Relaxed structures from a DFT study of these cases:
- atomic S on the Ni/Si-terminated NiSi(111) surface; axes b < a < c, 1.3 S atoms/nm²
- subsurface interstitial S under the Ni/Si-terminated NiSi(111) surface; axes b < a < c, 1.3 S atoms/nm²
- inward diffusion of S at the Ni/Si-terminated NiSi(111) surface; axes b < a < c, 1.3 S atoms/nm²
- outward diffusion of S at the Ni/Si-terminated NiSi(111) surface; axes b < a < c, 1.3 S atoms/nm²
- the transition state for diffusion of S into the Ni/Si-terminated NiSi(111) surface; axes b < a < c, 1.3 S atoms/nm²

They can include metastable forms, forms that only their symmetry keeps from distorting, and reference structures, such as a clean host or a free molecule. Many lattices were held, and may come from another functional. Learned potentials proposed many of the starting structures, and made any amorphous part.

A slab (36 Ni, 1 S and 40 Si atoms), relaxed in rev-vdW-DF2 with the first 26 atoms held:
77
Lattice="10.154 0 0 -0.47 7.5943 0 0 0 24.3" pbc="T T F"
Si 8.977 0.833 5.5
Si 3.665 4.63 5.5
Ni 1.128 0.699 5.714
Ni 5.97 4.496 5.714
Si 5.958 2.223 5.849
Si 0.646 6.02 5.849
Si 3.379 1.497 5.925
Si 8.221 5.294 5.925
Ni 8.209 3.022 6.06
Ni 2.897 6.819 6.06
Si 0.36 2.887 6.274
Si 5.202 6.684 6.274
Ni 7.278 0.711 7.01
Ni 1.966 4.508 7.01
Ni 4.285 3.147 7.279
Ni 9.127 6.944 7.279
Si 1.049 0.97 8.015
Si 5.891 4.768 8.015
Ni 3.354 0.836 8.229
Ni 8.196 4.633 8.229
Si 5.605 1.635 8.44
Si 8.184 2.361 8.365
Si 0.293 5.432 8.44
Si 2.872 6.158 8.365
Ni 0.281 3.159 8.575
Ni 5.123 6.956 8.575
Si 2.585 3.022 8.773
Si 7.427 6.82 8.774
Ni 4.192 4.647 9.547
Ni 9.505 0.854 9.556
Ni 6.496 3.296 9.806
Ni 1.178 7.091 9.81
Si 3.241 1.142 10.519
Si 8.085 4.938 10.525
Ni 5.565 0.999 10.744
Ni 0.252 4.799 10.753
Si 7.814 1.777 10.949
Si 0.222 2.528 10.891
Si 2.506 5.571 10.937
Si 5.067 6.316 10.887
Ni 2.471 3.3 11.094
Ni 7.311 7.094 11.088
Si 4.792 3.175 11.313
Si 9.626 6.975 11.334
Ni 1.533 1.021 12.047
Ni 6.386 4.817 12.059
Ni 3.382 7.259 12.249
Ni 8.701 3.47 12.285
Si 5.453 1.264 13.071
Si 0.128 5.078 13.077
Ni 7.766 1.129 13.215
Ni 2.426 4.939 13.222
Si 2.408 2.674 13.426
Si 7.258 6.471 13.434
Si 9.993 1.957 13.498
Si 4.67 5.757 13.485
Ni 4.668 3.469 13.592
Ni 9.512 7.261 13.628
Si 6.99 3.289 13.765
Si 1.705 7.125 13.769
Ni 3.756 1.179 14.553
Ni 8.584 4.989 14.59
Ni 0.751 3.632 14.882
Ni 5.602 7.393 14.878
Si 7.523 1.41 15.61
Si 2.273 5.217 15.623
Ni 9.967 1.342 15.701
Ni 4.626 5.163 15.725
Ni 6.69 3.581 15.94
Si 2.096 2.13 16.04
Si 4.493 2.928 15.967
Si 6.85 5.833 16.048
Si 9.585 6.601 15.979
Ni 1.504 7.45 15.968
Si 8.973 3.329 16.212
Si 3.739 7.192 16.267
S 8.188 6.516 17.658

A slab (36 Ni, 1 S and 40 Si atoms), relaxed in rev-vdW-DF2 with the first 26 atoms held:
77
Lattice="10.154 0 0 -0.47 7.5943 0 0 0 24.3" pbc="T T F"
Si 8.977 0.833 5.5
Si 3.665 4.63 5.5
Ni 1.128 0.699 5.714
Ni 5.97 4.496 5.714
Si 5.958 2.223 5.849
Si 0.646 6.02 5.849
Si 3.379 1.497 5.925
Si 8.221 5.294 5.925
Ni 8.209 3.022 6.06
Ni 2.897 6.819 6.06
Si 0.36 2.887 6.274
Si 5.202 6.684 6.274
Ni 7.278 0.711 7.01
Ni 1.966 4.508 7.01
Ni 4.285 3.147 7.279
Ni 9.127 6.944 7.279
Si 1.049 0.97 8.015
Si 5.891 4.768 8.015
Ni 3.354 0.836 8.229
Ni 8.196 4.633 8.229
Si 5.605 1.635 8.44
Si 8.184 2.361 8.365
Si 0.293 5.432 8.44
Si 2.872 6.158 8.365
Ni 0.281 3.159 8.575
Ni 5.123 6.956 8.575
Si 2.584 3.022 8.775
Si 7.428 6.82 8.776
Ni 4.193 4.645 9.546
Ni 9.503 0.854 9.556
Ni 6.499 3.296 9.807
Ni 1.177 7.089 9.808
Si 3.234 1.146 10.519
Si 8.089 4.928 10.529
Ni 5.563 1.005 10.737
Ni 0.251 4.788 10.752
Si 0.219 2.517 10.899
Si 2.508 5.573 10.928
Si 5.071 6.322 10.875
Si 7.812 1.773 10.967
Ni 2.466 3.301 11.103
Ni 7.315 7.094 11.095
Si 4.788 3.177 11.311
Si 9.63 6.971 11.327
Ni 6.38 4.82 12.049
Ni 1.532 1.02 12.056
Ni 3.391 7.262 12.237
Ni 8.707 3.449 12.307
Si 5.452 1.289 13.052
Si 0.139 5.047 13.066
Ni 2.427 4.943 13.214
Ni 7.77 1.138 13.263
Si 2.381 2.681 13.447
Si 7.275 6.47 13.427
Si 4.669 5.756 13.467
Si 9.992 1.932 13.568
Ni 4.657 3.48 13.595
Ni 9.531 7.237 13.618
Si 6.977 3.331 13.775
Si 1.72 7.125 13.754
Ni 3.759 1.201 14.544
Ni 8.595 4.937 14.57
Ni 5.564 7.411 14.824
Ni 0.72 3.602 14.961
Si 7.379 1.483 15.596
Si 2.312 5.203 15.602
Ni 4.641 5.198 15.732
Ni 9.802 1.222 15.788
Si -0.376 6.391 15.853
Ni 1.541 7.469 15.945
Si 4.487 2.965 15.981
Ni 6.695 3.653 15.988
Si 6.877 5.914 15.979
Si 2.101 2.125 16.071
Si 8.95 3.331 16.305
Si 3.761 7.232 16.272
S 8.283 7.116 17.305

A slab (36 Ni, 1 S and 40 Si atoms), relaxed in rev-vdW-DF2 with the first 26 atoms held:
77
Lattice="10.154 0 0 -0.47 7.5943 0 0 0 24.3" pbc="T T F"
Si 8.977 0.833 5.5
Si 3.665 4.63 5.5
Ni 1.128 0.699 5.714
Ni 5.97 4.496 5.714
Si 5.958 2.223 5.849
Si 0.646 6.02 5.849
Si 3.379 1.497 5.925
Si 8.221 5.294 5.925
Ni 8.209 3.022 6.06
Ni 2.897 6.819 6.06
Si 0.36 2.887 6.274
Si 5.202 6.684 6.274
Ni 7.278 0.711 7.01
Ni 1.966 4.508 7.01
Ni 4.285 3.147 7.279
Ni 9.127 6.944 7.279
Si 1.049 0.97 8.015
Si 5.891 4.768 8.015
Ni 3.354 0.836 8.229
Ni 8.196 4.633 8.229
Si 5.605 1.635 8.44
Si 8.184 2.361 8.365
Si 0.293 5.432 8.44
Si 2.872 6.158 8.365
Ni 0.281 3.159 8.575
Ni 5.123 6.956 8.575
Si 2.584 3.021 8.768
Si 7.43 6.823 8.775
Ni 9.504 0.858 9.56
Ni 4.194 4.65 9.552
Ni 6.498 3.291 9.804
Ni 1.191 7.092 9.805
Si 3.249 1.139 10.519
Si 8.097 4.928 10.518
Ni 5.566 1.005 10.739
Ni 0.257 4.804 10.765
Si 0.217 2.532 10.893
Si 5.077 6.326 10.874
Si 7.808 1.782 10.99
Si 2.508 5.575 10.958
Ni 2.473 3.302 11.081
Ni 7.33 7.108 11.096
Si 4.787 3.171 11.326
Si 9.643 6.973 11.315
Ni 1.543 1.024 12.033
Ni 6.385 4.794 12.012
Ni 8.689 3.465 12.295
Ni 3.399 7.258 12.278
Si 5.472 1.312 13.049
Si 0.14 5.082 13.097
Ni 2.449 4.934 13.247
Ni 7.766 1.174 13.35
Si 2.418 2.674 13.405
Si 4.684 5.695 13.419
Si 7.261 6.458 13.38
Si 10.024 1.97 13.481
Ni 4.698 3.441 13.643
Ni 9.508 7.282 13.597
Si 7.011 3.365 13.824
Si 1.679 7.124 13.78
Ni 3.746 1.176 14.522
Ni 8.599 5.014 14.612
Ni 5.523 7.378 14.7
Ni 0.783 3.613 14.877
Si 2.23 5.236 15.638
Ni 9.948 1.359 15.736
Ni 4.62 5.175 15.688
Si 7.64 1.069 15.809
Si 9.471 6.693 15.938
Si 2.113 2.118 16.043
Si 4.469 2.93 15.999
Ni 6.799 3.795 16.027
Si 6.879 6.024 15.994
Ni 1.449 7.457 15.986
Si 9.019 3.345 16.153
Si 3.708 7.187 16.199
S 6.186 2.065 17.284

A slab (36 Ni, 1 S and 40 Si atoms), relaxed in rev-vdW-DF2 with the first 26 atoms held:
77
Lattice="10.154 0 0 -0.47 7.5943 0 0 0 24.3" pbc="T T F"
Si 8.977 0.833 5.5
Si 3.665 4.63 5.5
Ni 1.128 0.699 5.714
Ni 5.97 4.496 5.714
Si 5.958 2.223 5.849
Si 0.646 6.02 5.849
Si 3.379 1.497 5.925
Si 8.221 5.294 5.925
Ni 8.209 3.022 6.06
Ni 2.897 6.819 6.06
Si 0.36 2.887 6.274
Si 5.202 6.684 6.274
Ni 7.278 0.711 7.01
Ni 1.966 4.508 7.01
Ni 4.285 3.147 7.279
Ni 9.127 6.944 7.279
Si 1.049 0.97 8.015
Si 5.891 4.768 8.015
Ni 3.354 0.836 8.229
Ni 8.196 4.633 8.229
Si 5.605 1.635 8.44
Si 8.184 2.361 8.365
Si 0.293 5.432 8.44
Si 2.872 6.158 8.365
Ni 0.281 3.159 8.575
Ni 5.123 6.956 8.575
Si 2.585 3.026 8.792
Si 7.425 6.817 8.806
Ni 9.494 0.85 9.538
Ni 4.202 4.643 9.54
Ni 6.488 3.286 9.806
Ni 1.201 7.101 9.817
Si 3.228 1.155 10.543
Si 8.079 4.908 10.55
Ni 5.552 0.985 10.74
Ni 0.241 4.785 10.65
Si 0.215 2.512 10.901
Si 2.552 5.567 10.918
Si 5.106 6.307 10.877
Si 7.776 1.716 10.969
Ni 2.46 3.31 11.14
Ni 7.327 7.067 11.184
Si 4.787 3.17 11.316
Si 9.611 7.029 11.288
Ni 1.559 1.082 12.14
Ni 6.401 4.788 12.092
Ni 8.618 3.337 12.247
Ni 3.395 7.258 12.255
Si 0.452 5.372 12.761
Si 5.436 1.279 13.053
Ni 2.588 5.003 13.281
Ni 7.724 1.123 13.442
Si 4.746 5.721 13.397
Si 9.979 1.887 13.552
Si 2.323 2.77 13.585
Ni 4.611 3.422 13.583
Ni 9.478 7.25 13.587
Si 7.218 6.398 13.659
Si 6.893 3.346 13.883
Si 1.679 7.117 13.86
S 9.467 4.219 14.1
Ni 3.639 1.142 14.436
Ni 5.328 7.37 14.853
Ni 0.746 3.227 15.325
Ni 8.014 4.957 15.429
Ni 4.257 5.047 15.566
Ni 9.534 1.246 15.726
Si 1.986 5.065 15.723
Si 7.216 1.271 15.789
Si 4.181 2.823 16.003
Ni 1.09 7.229 16.012
Ni 6.299 3.432 16.093
Si 9.086 6.71 16.104
Si 3.366 7.107 16.125
Si 2.074 1.782 16.34
Si 6.237 5.879 16.296
Si 8.578 3.069 16.693

A slab (36 Ni, 1 S and 40 Si atoms), relaxed in rev-vdW-DF2 with the first 26 atoms held:
77
Lattice="10.154 0 0 -0.47 7.5943 0 0 0 24.3" pbc="T T F"
Si 8.977 0.833 5.5
Si 3.665 4.63 5.5
Ni 1.128 0.699 5.714
Ni 5.97 4.496 5.714
Si 5.958 2.223 5.849
Si 0.646 6.02 5.849
Si 3.379 1.497 5.925
Si 8.221 5.294 5.925
Ni 8.209 3.022 6.06
Ni 2.897 6.819 6.06
Si 0.36 2.887 6.274
Si 5.202 6.684 6.274
Ni 7.278 0.711 7.01
Ni 1.966 4.508 7.01
Ni 4.285 3.147 7.279
Ni 9.127 6.944 7.279
Si 1.049 0.97 8.015
Si 5.891 4.768 8.015
Ni 3.354 0.836 8.229
Ni 8.196 4.633 8.229
Si 5.605 1.635 8.44
Si 8.184 2.361 8.365
Si 0.293 5.432 8.44
Si 2.872 6.158 8.365
Ni 0.281 3.159 8.575
Ni 5.123 6.956 8.575
Si 2.586 3.026 8.773
Si 7.427 6.818 8.771
Ni 9.499 0.852 9.553
Ni 4.198 4.648 9.557
Ni 6.506 3.293 9.819
Ni 1.181 7.091 9.805
Si 3.239 1.144 10.516
Si 8.098 4.925 10.526
Ni 5.555 1.007 10.728
Ni 0.257 4.789 10.763
Si 0.22 2.517 10.889
Si 2.505 5.572 10.939
Si 5.064 6.334 10.878
Si 7.804 1.758 10.991
Ni 2.469 3.299 11.095
Ni 7.315 7.089 11.085
Si 4.791 3.17 11.324
Si 9.63 6.969 11.317
Ni 1.538 1.013 12.038
Ni 6.377 4.833 12.03
Ni 8.7 3.443 12.293
Ni 3.387 7.258 12.256
Si 5.472 1.291 13.053
Si 0.13 5.066 13.08
Ni 2.43 4.943 13.228
Ni 7.79 1.165 13.284
Si 2.404 2.673 13.424
Si 7.27 6.473 13.434
Si 10.017 1.928 13.503
Si 4.678 5.755 13.467
Ni 4.669 3.474 13.618
Ni 9.518 7.249 13.607
Si 6.967 3.362 13.754
Si 1.694 7.121 13.765
Ni 3.755 1.185 14.545
Ni 8.579 4.913 14.57
Ni 5.56 7.404 14.793
Ni 0.699 3.593 14.88
Si 2.23 5.199 15.623
Ni 4.619 5.173 15.715
Ni 9.849 1.296 15.767
S 7.475 1.405 15.874
Si 9.565 6.523 15.899
Si 2.031 2.112 16.013
Si 4.397 2.963 15.992
Ni 6.69 3.561 15.986
Si 6.875 5.837 16.026
Ni 1.452 7.445 15.955
Si 3.702 7.188 16.226
Si 9.043 3.507 16.395
Si 7.941 7.556 17.467

A slab (36 Ni, 1 S and 40 Si atoms), relaxed in rev-vdW-DF2 with the first 26 atoms held:
77
Lattice="10.154 0 0 -0.47 7.5943 0 0 0 24.3" pbc="T T F"
Si 8.977 0.833 5.5
Si 3.665 4.63 5.5
Ni 1.128 0.699 5.714
Ni 5.97 4.496 5.714
Si 5.958 2.223 5.849
Si 0.646 6.02 5.849
Si 3.379 1.497 5.925
Si 8.221 5.294 5.925
Ni 8.209 3.022 6.06
Ni 2.897 6.819 6.06
Si 0.36 2.887 6.274
Si 5.202 6.684 6.274
Ni 7.278 0.711 7.01
Ni 1.966 4.508 7.01
Ni 4.285 3.147 7.279
Ni 9.127 6.944 7.279
Si 1.049 0.97 8.015
Si 5.891 4.768 8.015
Ni 3.354 0.836 8.229
Ni 8.196 4.633 8.229
Si 5.605 1.635 8.44
Si 8.184 2.361 8.365
Si 0.293 5.432 8.44
Si 2.872 6.158 8.365
Ni 0.281 3.159 8.575
Ni 5.123 6.956 8.575
Si 2.587 3.021 8.773
Si 7.431 6.826 8.786
Ni 9.507 0.85 9.576
Ni 4.193 4.646 9.552
Ni 6.493 3.297 9.793
Ni 1.176 7.086 9.819
Si 3.241 1.142 10.512
Si 8.094 4.906 10.543
Ni 5.569 1.005 10.742
Si 0.247 2.537 10.836
Ni 0.258 4.797 10.795
Si 2.515 5.573 10.937
Si 5.078 6.328 10.869
Si 7.806 1.784 10.964
Ni 2.48 3.301 11.101
Ni 7.329 7.096 11.116
Si 4.799 3.166 11.31
Si 9.631 6.945 11.339
Ni 1.533 1.031 12.035
Ni 6.374 4.811 12.036
Ni 3.391 7.269 12.235
Ni 8.724 3.458 12.308
Si 5.491 1.27 13.067
Si 0.119 5.108 13.139
Ni 2.437 4.921 13.226
Ni 7.796 1.148 13.298
Si 2.498 2.666 13.402
Si 4.675 5.761 13.432
Si 7.255 6.448 13.443
S 10.023 1.877 13.484
Ni 4.705 3.457 13.591
Ni 9.529 7.256 13.663
Si 7.012 3.339 13.811
Si 1.727 7.099 13.76
Ni 3.768 1.142 14.536
Ni 8.573 4.994 14.692
Ni 0.733 3.558 14.832
Ni 5.55 7.413 14.878
Ni 4.519 5.116 15.627
Si 2.163 5.195 15.604
Ni 9.929 1.322 15.735
Si 7.532 1.376 15.712
Si 2.112 2.108 16.021
Si 4.464 2.887 15.976
Ni 6.646 3.568 16.009
Si 6.687 5.848 15.968
Ni 1.483 7.435 15.955
Si 9.551 6.67 16.075
Si 9.013 3.302 16.278
Si 3.703 7.145 16.296
Si 8.333 5.2 17.544

A slab (36 Ni, 1 S and 40 Si atoms), relaxed in rev-vdW-DF2 with the first 26 atoms held:
77
Lattice="10.154 0 0 -0.47 7.5943 0 0 0 24.3" pbc="T T F"
Si 8.977 0.833 5.5
Si 3.665 4.63 5.5
Ni 1.128 0.699 5.714
Ni 5.97 4.496 5.714
Si 5.958 2.223 5.849
Si 0.646 6.02 5.849
Si 3.379 1.497 5.925
Si 8.221 5.294 5.925
Ni 8.209 3.022 6.06
Ni 2.897 6.819 6.06
Si 0.36 2.887 6.274
Si 5.202 6.684 6.274
Ni 7.278 0.711 7.01
Ni 1.966 4.508 7.01
Ni 4.285 3.147 7.279
Ni 9.127 6.944 7.279
Si 1.049 0.97 8.015
Si 5.891 4.768 8.015
Ni 3.354 0.836 8.229
Ni 8.196 4.633 8.229
Si 5.605 1.635 8.44
Si 8.184 2.361 8.365
Si 0.293 5.432 8.44
Si 2.872 6.158 8.365
Ni 0.281 3.159 8.575
Ni 5.123 6.956 8.575
Si 2.586 3.04 8.785
Si 7.43 6.825 8.763
Ni 9.512 0.871 9.55
Ni 4.203 4.652 9.574
Ni 6.483 3.256 9.758
Ni 1.159 7.087 9.833
Si 3.196 1.155 10.511
Si 8.111 4.954 10.499
Ni 5.549 1 10.772
Ni 0.255 4.82 10.802
Si 7.815 1.783 10.932
Si 0.196 2.553 10.89
Si 5.005 6.354 10.886
Si 2.506 5.589 10.994
Ni 7.274 7.109 11.026
Ni 2.452 3.322 11.117
Si 4.732 3.099 11.303
Si 9.567 6.99 11.356
Ni 6.293 4.687 11.743
Ni 1.483 1.06 12.054
Ni 8.671 3.493 12.266
Ni 3.27 7.334 12.263
Si 5.511 1.348 13.1
Ni 7.807 1.189 13.226
Si 0.066 5.068 13.164
Ni 2.39 4.994 13.304
Si 2.471 2.698 13.447
Si 10.017 2.014 13.516
S 5.668 5.596 13.495
Ni 9.432 7.283 13.638
Ni 4.772 3.519 13.654
Si 1.539 7.199 13.813
Si 7.127 3.285 13.901
Si 3.919 6.529 14.331
Si 7.269 6.846 14.319
Ni 3.806 1.111 14.591
Ni 8.635 5.035 14.773
Ni 0.811 3.604 14.924
Ni 10.018 1.394 15.779
Si 7.698 1.497 15.758
Si 2.237 5.174 15.766
Ni 5.567 7.565 15.873
Si 2.177 2.085 16.049
Si 4.627 2.815 15.997
Ni 4.639 5.137 15.972
Ni 6.799 3.639 16.103
Ni 1.408 7.41 16.064
Si 9.368 6.767 16.205
Si 9.122 3.438 16.396
Si 7.02 5.887 16.619
Si 3.542 7.111 16.852

A slab (36 Ni, 1 S and 40 Si atoms), relaxed in rev-vdW-DF2 with the first 26 atoms held:
77
Lattice="10.154 0 0 -0.47 7.5943 0 0 0 24.3" pbc="T T F"
Si 8.977 0.833 5.5
Si 3.665 4.63 5.5
Ni 1.128 0.699 5.714
Ni 5.97 4.496 5.714
Si 5.958 2.223 5.849
Si 0.646 6.02 5.849
Si 3.379 1.497 5.925
Si 8.221 5.294 5.925
Ni 8.209 3.022 6.06
Ni 2.897 6.819 6.06
Si 0.36 2.887 6.274
Si 5.202 6.684 6.274
Ni 7.278 0.711 7.01
Ni 1.966 4.508 7.01
Ni 4.285 3.147 7.279
Ni 9.127 6.944 7.279
Si 1.049 0.97 8.015
Si 5.891 4.768 8.015
Ni 3.354 0.836 8.229
Ni 8.196 4.633 8.229
Si 5.605 1.635 8.44
Si 8.184 2.361 8.365
Si 0.293 5.432 8.44
Si 2.872 6.158 8.365
Ni 0.281 3.159 8.575
Ni 5.123 6.956 8.575
Si 2.584 3.023 8.781
Si 7.431 6.816 8.774
Ni 9.516 0.849 9.547
Ni 4.19 4.66 9.541
Ni 6.5 3.283 9.814
Ni 1.188 7.09 9.805
Si 3.247 1.141 10.515
Si 8.086 4.937 10.521
Ni 0.25 4.795 10.75
Ni 5.576 1.013 10.765
Si 7.842 1.763 10.922
Si 0.227 2.525 10.886
Si 5.081 6.309 10.889
Si 2.499 5.576 10.969
Ni 2.475 3.304 11.12
Ni 7.318 7.086 11.099
Si 4.773 3.22 11.296
Si 9.639 6.968 11.317
Ni 1.536 1.02 12.045
Ni 6.381 4.777 12.052
Ni 8.68 3.445 12.263
Ni 3.396 7.248 12.272
S 5.382 1.283 13.107
Si 0.152 5.064 13.068
Ni 7.712 1.136 13.21
Ni 2.465 4.94 13.285
Si 2.357 2.683 13.446
Si 7.284 6.448 13.422
Si 9.95 1.951 13.501
Si 4.705 5.707 13.465
Ni 4.704 3.434 13.631
Ni 9.527 7.274 13.599
Si 7.052 3.357 13.838
Si 1.672 7.108 13.786
Ni 3.707 1.166 14.528
Ni 8.625 4.976 14.564
Ni 5.586 7.406 14.831
Ni 0.713 3.609 14.874
Si 7.698 1.329 15.619
Si 2.202 5.23 15.661
Ni 4.593 5.197 15.701
Ni 9.971 1.376 15.769
Si 2.062 2.114 16.045
Ni 6.67 3.568 16.006
Si 6.913 5.843 16.034
Si 9.341 6.719 15.972
Ni 1.414 7.429 15.989
Si 4.312 3.001 16.057
Si 8.996 3.431 16.319
Si 3.695 7.21 16.335
Si 5.763 1.318 17.024

A slab (36 Ni, 1 S and 40 Si atoms), relaxed in rev-vdW-DF2 with the first 26 atoms held:
77
Lattice="10.154 0 0 -0.47 7.5943 0 0 0 24.3" pbc="T T F"
Si 8.977 0.833 5.5
Si 3.665 4.63 5.5
Ni 1.128 0.699 5.714
Ni 5.97 4.496 5.714
Si 5.958 2.223 5.849
Si 0.646 6.02 5.849
Si 3.379 1.497 5.925
Si 8.221 5.294 5.925
Ni 8.209 3.022 6.06
Ni 2.897 6.819 6.06
Si 0.36 2.887 6.274
Si 5.202 6.684 6.274
Ni 7.278 0.711 7.01
Ni 1.966 4.508 7.01
Ni 4.285 3.147 7.279
Ni 9.127 6.944 7.279
Si 1.049 0.97 8.015
Si 5.891 4.768 8.015
Ni 3.354 0.836 8.229
Ni 8.196 4.633 8.229
Si 5.605 1.635 8.44
Si 8.184 2.361 8.365
Si 0.293 5.432 8.44
Si 2.872 6.158 8.365
Ni 0.281 3.159 8.575
Ni 5.123 6.956 8.575
Si 2.571 3.011 8.778
Si 7.437 6.834 8.801
Ni 4.172 4.571 9.509
Ni 9.511 0.859 9.6
Ni 6.51 3.293 9.847
Ni 1.185 7.097 9.822
Si 3.24 1.157 10.53
Ni 5.522 0.995 10.613
Si 8.111 4.936 10.555
Si 5.094 6.206 10.749
Ni 0.258 4.822 10.8
Si 0.263 2.54 10.918
Si 2.522 5.556 10.928
Si 7.867 1.83 11.007
Ni 2.503 3.308 11.129
Ni 7.331 7.129 11.178
Si 4.826 3.196 11.381
Si 9.689 7.016 11.418
Ni 1.608 1.071 12.105
Ni 6.439 4.875 12.131
Ni 3.422 7.228 12.188
Ni 8.763 3.485 12.35
Si 6.062 0.235 12.598
Si 0.252 5.112 13.142
Ni 2.543 4.999 13.265
Ni 8.025 1.236 13.463
Si 2.533 2.718 13.497
Si 7.543 6.5 13.54
Si 0.018 2.069 13.593
Ni 4.742 3.628 13.677
Si 4.707 5.874 13.705
Ni -0.422 7.339 13.74
Si 1.888 7.239 13.847
Si 7.195 3.719 13.994
S 5.838 1.787 14.06
Ni 8.851 5.103 14.808
Ni 3.881 1.338 14.858
Ni 0.941 3.719 14.967
Ni 5.833 7.495 15.183
Si 2.477 5.298 15.676
Ni 0.041 1.49 15.854
Ni 4.86 5.312 15.905
Si 7.9 1.435 16.008
Ni 1.616 7.518 16.045
Si 2.24 2.254 16.21
Ni 6.924 3.704 16.234
Si 9.587 6.858 16.152
Si 7.164 5.983 16.27
Si 4.551 3.182 16.353
Si 9.234 3.5 16.484
Si 3.823 7.226 16.567

A slab (36 Ni, 1 S and 40 Si atoms), relaxed in rev-vdW-DF2 with the first 26 atoms held:
77
Lattice="10.154 0 0 -0.47 7.5943 0 0 0 24.3" pbc="T T F"
Si 8.977 0.833 5.5
Si 3.665 4.63 5.5
Ni 1.128 0.699 5.714
Ni 5.97 4.496 5.714
Si 5.958 2.223 5.849
Si 0.646 6.02 5.849
Si 3.379 1.497 5.925
Si 8.221 5.294 5.925
Ni 8.209 3.022 6.06
Ni 2.897 6.819 6.06
Si 0.36 2.887 6.274
Si 5.202 6.684 6.274
Ni 7.278 0.711 7.01
Ni 1.966 4.508 7.01
Ni 4.285 3.147 7.279
Ni 9.127 6.944 7.279
Si 1.049 0.97 8.015
Si 5.891 4.768 8.015
Ni 3.354 0.836 8.229
Ni 8.196 4.633 8.229
Si 5.605 1.635 8.44
Si 8.184 2.361 8.365
Si 0.293 5.432 8.44
Si 2.872 6.158 8.365
Ni 0.281 3.159 8.575
Ni 5.123 6.956 8.575
Si 2.585 3.024 8.775
Si 7.425 6.818 8.794
Ni 9.5 0.853 9.542
Ni 4.2 4.642 9.551
Ni 6.489 3.292 9.806
Ni 1.203 7.093 9.819
Si 3.246 1.149 10.52
Si 8.074 4.922 10.547
Ni 5.552 0.991 10.745
Ni 0.246 4.794 10.682
Si 7.782 1.726 10.945
Si 0.208 2.526 10.897
Si 2.543 5.554 10.943
Si 5.09 6.308 10.893
Ni 2.473 3.3 11.111
Ni 7.314 7.075 11.151
Si 4.803 3.187 11.339
Si 9.599 7.023 11.294
Ni 1.549 1.044 12.05
Ni 6.405 4.822 12.115
Ni 8.609 3.356 12.237
Ni 3.364 7.251 12.261
Si 0.453 5.384 12.808
Si 5.43 1.26 13.057
Ni 7.737 1.133 13.346
Si 2.46 2.669 13.435
Ni 2.564 4.965 13.373
Si 4.736 5.774 13.441
Si 10.013 1.918 13.516
Ni 4.656 3.444 13.621
Ni 9.504 7.295 13.617
Si 7.248 6.429 13.658
Si 6.913 3.331 13.852
Si 1.696 7.182 13.866
S 9.359 4.297 14.101
Ni 3.725 1.134 14.542
Ni 0.95 3.453 14.945
Ni 5.467 7.434 14.891
Ni 4.348 5.092 15.599
Ni 8.151 5.16 15.587
Si 7.433 1.389 15.707
Ni 9.819 1.482 15.835
Si 2.074 5.228 15.769
Si 4.296 2.869 16.029
Ni 1.31 7.41 16.048
Ni 6.41 3.518 16.051
Si 9.311 6.902 16.135
Si 2.075 2.02 16.18
Si 6.287 5.935 16.343
Si 3.583 7.161 16.281
Si 8.628 3.206 16.779

A slab (36 Ni, 1 S and 40 Si atoms), relaxed in rev-vdW-DF2 with the first 26 atoms held:
77
Lattice="10.154 0 0 -0.47 7.5943 0 0 0 24.3" pbc="T T F"
Si 8.977 0.833 5.5
Si 3.665 4.63 5.5
Ni 1.128 0.699 5.714
Ni 5.97 4.496 5.714
Si 5.958 2.223 5.849
Si 0.646 6.02 5.849
Si 3.379 1.497 5.925
Si 8.221 5.294 5.925
Ni 8.209 3.022 6.06
Ni 2.897 6.819 6.06
Si 0.36 2.887 6.274
Si 5.202 6.684 6.274
Ni 7.278 0.711 7.01
Ni 1.966 4.508 7.01
Ni 4.285 3.147 7.279
Ni 9.127 6.944 7.279
Si 1.049 0.97 8.015
Si 5.891 4.768 8.015
Ni 3.354 0.836 8.229
Ni 8.196 4.633 8.229
Si 5.605 1.635 8.44
Si 8.184 2.361 8.365
Si 0.293 5.432 8.44
Si 2.872 6.158 8.365
Ni 0.281 3.159 8.575
Ni 5.123 6.956 8.575
Si 2.588 3.026 8.785
Si 7.426 6.816 8.766
Ni 9.504 0.865 9.548
Ni 4.197 4.643 9.551
Ni 6.492 3.297 9.797
Ni 1.184 7.087 9.82
Si 3.233 1.143 10.522
Si 8.072 4.926 10.541
Ni 5.548 0.985 10.721
Ni 0.234 4.805 10.737
Si 7.792 1.762 10.941
Si 0.223 2.532 10.905
Si 2.525 5.559 10.935
Si 5.078 6.297 10.904
Ni 2.484 3.296 11.13
Ni 7.289 7.098 11.07
Si 4.811 3.169 11.317
Si 9.594 7.038 11.315
Ni 1.55 1.052 12.07
Ni 6.408 4.801 12.11
Ni 8.652 3.393 12.268
Ni 3.368 7.25 12.253
Si 0.326 5.337 12.924
Si 5.486 1.189 13.043
Ni 7.792 1.132 13.255
Ni 2.507 4.945 13.272
Si 7.375 6.458 13.408
Si 2.474 2.65 13.477
Si 4.706 5.772 13.473
Si -0.107 1.973 13.562
Ni 4.655 3.444 13.588
Ni 9.582 7.34 13.626
Si 6.895 3.223 13.845
Si 1.756 7.171 13.867
S 9.234 4.313 14.32
Ni 3.856 1.152 14.583
Ni 5.725 7.34 14.879
Ni 0.972 3.54 15.017
Si 7.636 1.329 15.639
Ni 4.717 5.099 15.69
Si 2.41 5.21 15.663
Ni -0.073 1.378 15.846
Si 4.539 2.885 16.041
Si 6.881 5.759 15.99
Si 9.676 6.818 16.034
Ni 6.722 3.439 16.144
Ni 1.67 7.43 16.074
Si 2.239 2.087 16.151
Si 3.914 7.164 16.323
Ni 8.828 4.865 16.376
Si 8.827 2.758 17.097
